Relaxed structures: Fm-3m RbH(100) on I-42d CdSnP2(110)

8 cells of RbH(100) on 3 of CdSnP2(110), with [01-1] along [1-10]; the film is strained by +2.9% and −0.8% in the plane and +0.0% along its normal. The learned potential PET-MAD placed the film on the substrate, for up to three pairs of terminations. DFT then relaxed up to 6 Å on each side of the interface, with the rest of the substrate held and the rest of the film rigid, and the same atoms of each slab alone.

The interface (33 Cd, 56 H, 66 P, 56 Rb and 33 Sn atoms), relaxed in r2SCAN+rVV10:
244
Lattice="4.8981 6.7749 0 -16.5056 6.7749 0 0 0 56" pbc="T T F"
P -11.881 6.079 6.728
P -4.746 6.079 6.728
P 2.388 6.079 6.728
P -0.136 2.598 7.001
P -9.507 9.373 7.001
P -2.372 9.373 7.001
Cd -4.974 3.69 7.502
Cd 2.161 3.69 7.502
Sn -9.783 6.942 7.525
Sn -2.649 6.942 7.525
Sn 4.486 6.942 7.525
Cd -7.21 10.465 7.502
Cd -12.884 6.757 9.038
Cd -5.749 6.757 9.038
Cd 1.385 6.757 9.038
P -8.188 5.945 9.149
P -1.054 5.945 9.149
P -10.425 12.72 9.149
P -3.514 2.551 9.236
Sn -8.289 3.425 9.154
Sn -1.154 3.425 9.154
P -12.885 9.326 9.236
P -5.75 9.326 9.236
Sn -10.525 10.2 9.154
P 0.04 2.584 11.231
P -9.331 9.359 11.231
P -2.197 9.359 11.231
Cd -0.013 0.014 11.297
Sn -4.708 3.386 11.286
Sn 2.427 3.386 11.286
P -11.807 5.911 11.264
P -4.672 5.911 11.264
P 2.462 5.911 11.264
Cd -9.384 6.789 11.297
Cd -2.25 6.789 11.297
Sn -6.944 10.161 11.286
P -3.533 2.514 13.322
P -12.904 9.289 13.322
P -5.77 9.289 13.322
Cd -8.253 3.388 13.355
Cd -1.118 3.388 13.355
P -8.18 5.955 13.388
P -1.046 5.955 13.388
Sn -12.938 6.775 13.355
Sn -5.804 6.775 13.355
Sn 1.331 6.775 13.355
Cd -10.489 10.162 13.355
P -10.417 12.73 13.388
Sn 0 0 15.445
Cd -4.686 3.388 15.445
Cd 2.449 3.388 15.445
P -11.748 5.955 15.412
P -4.613 5.955 15.412
P 2.521 5.955 15.412
Sn -9.371 6.775 15.445
Sn -2.236 6.775 15.445
Cd -6.922 10.162 15.445
P 0.034 2.514 15.478
P -9.337 9.289 15.478
P -2.203 9.289 15.478
Sn -8.253 3.388 17.535
Sn -1.118 3.388 17.535
P -8.219 5.902 17.502
P -1.084 5.902 17.502
Cd -12.938 6.775 17.535
Cd -5.804 6.775 17.535
Cd 1.331 6.775 17.535
Sn -10.489 10.162 17.535
P -10.455 12.676 17.502
P -3.495 2.567 17.568
P -12.866 9.342 17.568
P -5.731 9.342 17.568
Cd 0 0 19.625
P 0.072 2.567 19.592
Sn -4.686 3.388 19.625
Sn 2.449 3.388 19.625
Cd -9.371 6.775 19.625
Cd -2.236 6.775 19.625
P -9.299 9.342 19.592
P -2.164 9.342 19.592
Sn -6.922 10.162 19.625
P -11.786 5.902 19.658
P -4.652 5.902 19.658
P 2.483 5.902 19.658
P -3.533 2.514 21.683
Cd -8.253 3.388 21.715
Cd -1.118 3.388 21.715
P -8.18 5.955 21.748
P -1.046 5.955 21.748
Sn -12.938 6.775 21.715
Sn -5.804 6.775 21.715
Sn 1.331 6.775 21.715
P -12.904 9.289 21.683
P -5.77 9.289 21.683
Cd -10.489 10.162 21.715
P -10.417 12.73 21.748
Cd -4.738 3.415 23.747
P 0.022 2.534 23.831
Cd 2.439 3.39 23.779
P -11.749 5.971 23.8
P -4.639 5.981 23.82
P 2.53 5.965 23.786
Sn -16.485 6.785 23.792
Sn -9.361 6.785 23.825
Sn -2.259 6.817 23.767
P -9.34 9.305 23.834
Cd -6.923 10.174 23.809
P -2.246 9.33 23.87
P -1.057 5.95 25.813
P -10.373 12.697 25.816
P -3.522 2.551 25.899
Sn -8.351 3.445 25.927
Sn -1.16 3.44 25.866
P -8.287 5.959 25.947
P -12.84 9.278 25.899
Sn -10.465 10.17 25.929
Cd -5.853 6.78 25.998
Cd 1.376 6.755 25.954
P -5.808 9.34 25.968
Cd -12.791 6.677 26.072
Cd -0.318 0.226 27.471
Sn -4.955 3.748 27.532
Sn 2.217 3.721 27.473
Cd -2.594 6.974 27.524
Sn -7.098 10.336 27.934
P -0.017 2.723 28
Cd -9.53 6.811 28.114
P -9.445 9.423 28.061
P -2.26 9.469 28.06
P 2.386 6.015 28.233
P -11.962 5.988 28.339
P -4.78 6.026 28.304
H -6.332 9.547 29.319
H -8.575 6.439 29.577
Rb -11.329 11.117 30.315
Rb -9.052 4.079 30.738
Rb -13.503 7.428 31.013
Rb -6.604 7.4 31.04
H -13.74 10.161 31.302
Rb -0.273 3.036 31.356
H -16.204 6.867 31.387
Rb -1.098 8.691 31.387
Rb -3.529 5.307 31.466
Rb 2.134 6.411 31.512
H -3.129 2.462 31.568
H -3.975 8.192 31.596
H -6.453 4.72 31.702
H -0.684 5.854 31.666
H -13.028 7.082 34.098
H -7.197 8.011 34.225
H -9.679 4.635 34.283
Rb -16.096 6.7 34.29
Rb -10.095 7.547 34.349
Rb -13.614 10.114 34.272
H -10.587 10.476 34.295
Rb -3.099 2.482 34.412
H -0.06 2.869 34.398
Rb -6.601 4.956 34.402
H 2.371 6.26 34.438
Rb -4.115 8.394 34.353
Rb -7.665 10.917 34.37
H -3.632 5.426 34.469
Rb -0.661 5.853 34.452
H -1.151 8.789 34.461
H -3.079 2.465 37.328
Rb -0.097 2.888 37.328
Rb -9.574 4.582 37.328
H -6.593 5.005 37.328
Rb -3.611 5.429 37.328
H -0.629 5.852 37.328
Rb 2.352 6.276 37.328
H -16.07 6.699 37.328
Rb -13.088 7.122 37.328
H -10.107 7.546 37.328
Rb -7.125 7.969 37.328
H -4.144 8.393 37.328
Rb -1.162 8.816 37.328
H -13.621 10.086 37.328
Rb -10.639 10.51 37.328
H -7.658 10.933 37.328
Rb -3.079 2.465 40.307
H -0.097 2.888 40.307
H -9.574 4.582 40.307
Rb -6.593 5.005 40.307
H -3.611 5.429 40.307
Rb -0.629 5.852 40.307
H 2.352 6.276 40.307
Rb -16.07 6.699 40.307
H -13.088 7.122 40.307
Rb -10.107 7.546 40.307
H -7.125 7.969 40.307
Rb -4.144 8.393 40.307
H -1.162 8.816 40.307
Rb -13.621 10.086 40.307
H -10.639 10.51 40.307
Rb -7.658 10.933 40.307
H -3.079 2.465 43.287
Rb -0.097 2.888 43.287
Rb -9.574 4.582 43.287
H -6.593 5.005 43.287
Rb -3.611 5.429 43.287
H -0.629 5.852 43.287
Rb 2.352 6.276 43.287
H -16.07 6.699 43.287
Rb -13.088 7.122 43.287
H -10.107 7.546 43.287
Rb -7.125 7.969 43.287
H -4.144 8.393 43.287
Rb -1.162 8.816 43.287
H -13.621 10.086 43.287
Rb -10.639 10.51 43.287
H -7.658 10.933 43.287
Rb -3.068 2.473 46.264
H -0.098 2.888 46.279
H -9.575 4.581 46.279
Rb -6.582 5.014 46.264
H -3.612 5.428 46.279
Rb -0.619 5.861 46.264
H 2.352 6.275 46.279
Rb -16.06 6.707 46.264
H -13.089 7.122 46.279
Rb -10.096 7.554 46.264
H -7.126 7.969 46.279
Rb -4.133 8.401 46.264
H -1.163 8.816 46.279
Rb -13.611 10.095 46.264
H -10.64 10.509 46.279
Rb -7.647 10.942 46.264
H -3.084 2.456 49.17
Rb -0.099 2.886 49.242
Rb -9.576 4.579 49.242
H -6.598 4.996 49.17
Rb -3.613 5.426 49.242
H -0.635 5.843 49.17
Rb 2.351 6.273 49.242
H -16.075 6.69 49.17
Rb -13.09 7.12 49.242
H -10.112 7.537 49.17
Rb -7.127 7.967 49.242
H -4.149 8.384 49.17
Rb -1.164 8.814 49.242
H -13.626 10.078 49.17
Rb -10.641 10.507 49.242
H -7.663 10.925 49.17

The strained slab of Fm-3m RbH(100) alone (56 H and 56 Rb atoms), relaxed in r2SCAN+rVV10:
112
Lattice="4.8981 6.7749 0 -16.5056 6.7749 0 0 0 32" pbc="T T F"
Rb -0.079 2.914 7.083
Rb -9.583 4.596 7.067
H -6.59 5.027 7.149
Rb -3.589 5.453 7.071
Rb 2.372 6.301 7.08
Rb -13.069 7.156 7.077
H -10.107 7.562 7.149
Rb -7.124 7.99 7.091
H -4.136 8.402 7.148
Rb -1.151 8.841 7.086
Rb -10.623 10.547 7.066
H -7.66 10.954 7.147
H -3.069 2.481 7.157
H -0.62 5.87 7.151
H -16.054 6.718 7.152
H -13.611 10.11 7.15
H -0.075 2.922 10.041
H -9.551 4.611 10.031
H -3.588 5.459 10.044
H 2.378 6.307 10.04
H -13.065 7.161 10.04
H -7.105 8.01 10.041
H -1.145 8.85 10.044
H -10.615 10.544 10.043
Rb -3.053 2.498 10.061
Rb -6.565 5.053 10.056
Rb -0.608 5.89 10.062
Rb -16.037 6.734 10.063
Rb -10.078 7.589 10.059
Rb -4.117 8.433 10.059
Rb -13.603 10.129 10.063
Rb -7.637 10.985 10.055
H -3.051 2.497 13.021
Rb -0.069 2.921 13.021
Rb -9.547 4.614 13.021
H -6.565 5.038 13.021
Rb -3.583 5.461 13.021
H -0.602 5.885 13.021
Rb 2.38 6.308 13.021
H -16.042 6.731 13.021
Rb -13.061 7.155 13.021
H -10.079 7.578 13.021
Rb -7.097 8.002 13.021
H -4.116 8.425 13.021
Rb -1.134 8.849 13.021
H -13.593 10.119 13.021
Rb -10.612 10.542 13.021
H -7.63 10.966 13.021
Rb -3.051 2.497 16
H -0.069 2.921 16
H -9.547 4.614 16
Rb -6.565 5.038 16
H -3.583 5.461 16
Rb -0.602 5.885 16
H 2.38 6.308 16
Rb -16.042 6.731 16
H -13.061 7.155 16
Rb -10.079 7.578 16
H -7.097 8.002 16
Rb -4.116 8.425 16
H -1.134 8.849 16
Rb -13.593 10.119 16
H -10.612 10.542 16
Rb -7.63 10.966 16
H -3.051 2.497 18.98
Rb -0.069 2.921 18.98
Rb -9.547 4.614 18.98
H -6.565 5.038 18.98
Rb -3.583 5.461 18.98
H -0.602 5.885 18.98
Rb 2.38 6.308 18.98
H -16.042 6.731 18.98
Rb -13.061 7.155 18.98
H -10.079 7.578 18.98
Rb -7.097 8.002 18.98
H -4.116 8.425 18.98
Rb -1.134 8.849 18.98
H -13.593 10.119 18.98
Rb -10.612 10.542 18.98
H -7.63 10.966 18.98
Rb -3.04 2.506 21.956
H -0.07 2.92 21.971
H -9.547 4.614 21.971
Rb -6.555 5.046 21.956
H -3.584 5.461 21.971
Rb -0.591 5.893 21.956
H 2.379 6.308 21.971
Rb -16.032 6.74 21.956
H -13.061 7.154 21.971
Rb -10.069 7.587 21.956
H -7.098 8.001 21.971
Rb -4.106 8.434 21.956
H -1.135 8.848 21.971
Rb -13.583 10.127 21.956
H -10.612 10.542 21.971
Rb -7.62 10.974 21.956
H -3.056 2.488 24.863
Rb -0.071 2.918 24.934
Rb -9.548 4.612 24.934
H -6.57 5.029 24.863
Rb -3.585 5.459 24.934
H -0.607 5.876 24.863
Rb 2.378 6.306 24.934
H -16.047 6.723 24.863
Rb -13.062 7.152 24.934
H -10.084 7.569 24.863
Rb -7.099 7.999 24.934
H -4.121 8.416 24.863
Rb -1.136 8.846 24.934
H -13.598 10.11 24.863
Rb -10.613 10.54 24.934
H -7.635 10.957 24.863
